Relaxed point defects in WReLa2N6 (R-3)

Each is one defect in a periodic cell, named by the atoms that it adds and removes. Nearby atoms may have rearranged, and its site needn't be the most stable one. Unless it was free, the lattice is the bulk crystal's, which may come from another functional.

One N vacancy (La14N41Re7W7), relaxed in r2SCAN:
69
Lattice="2.8084 8.1072 -4.5562 8.4253 1.6214 4.5562 5.6168 -6.4858 -4.5562" pbc="T T T"
N 9.727 -0.648 -5.752
N 5.824 1.682 -5.761
N 11.364 1.689 -5.812
N 6.921 -0.961 -5.666
La 8.423 1.61 -5.686
N 6.975 4.389 -5.676
N 9.655 4.053 -5.62
W 11.268 3.235 -4.562
W 8.486 -1.597 -4.535
W 5.588 3.264 -4.502
N 8.313 0.047 -3.455
La 5.654 0.078 -3.463
N 12.769 2.54 -3.502
N 7.163 7.031 -3.508
N 4.325 7.422 -3.496
N 5.418 -4.839 -3.412
La 8.387 -4.835 -3.413
N 9.994 -2.207 -3.411
La 11.295 0.032 -3.417
N 13.91 -0.001 -3.386
N 4.306 2.29 -3.402
N 9.941 2.294 -3.397
N 15.579 2.26 -3.393
N 7.144 2.578 -3.446
La 8.432 4.83 -3.373
N 11.151 4.834 -3.388
La 13.964 4.834 -3.404
La 2.798 4.871 -3.418
N 5.457 4.852 -3.375
N 4.416 -2.132 -3.299
N 7.114 -2.499 -3.23
Re 5.567 -3.386 -2.385
Re 8.477 1.601 -2.339
Re 14.079 1.624 -2.257
Re 2.784 1.659 -2.277
Re 11.252 6.437 -2.311
Re 5.564 6.5 -2.32
Re 11.269 -3.126 -2.184
N 9.73 -3.829 -1.187
La 2.76 -1.61 -1.159
La 14.082 -1.575 -1.194
N 4.12 0.534 -1.182
N 6.883 0.821 -1.237
N 1.272 0.986 -1.166
N 9.733 5.806 -1.186
N 11.307 8.106 -1.241
N 12.48 -4.202 -1.099
La 8.489 -1.591 -1.123
N 11.484 -1.593 -1.087
N 9.751 0.66 -1.145
N 12.562 1.026 -1.147
N 2.989 3.186 -1.062
N 8.541 3.195 -1.108
La 5.662 3.289 -1.142
La 11.226 3.267 -1.131
N 6.895 5.575 -1.089
N 12.533 5.573 -1.112
La 8.403 8.058 -1.121
W 11.228 0.086 0.02
W 8.421 4.877 -0.024
W 5.582 0.161 0.091
N 7.096 -0.804 0.953
N 9.951 -0.974 1.149
N 5.426 1.631 1.144
La 8.431 1.637 1.095
N 11.023 1.668 1.132
N 9.96 4.225 1.145
N 7.13 3.882 1.198
W 8.392 1.537 4.451
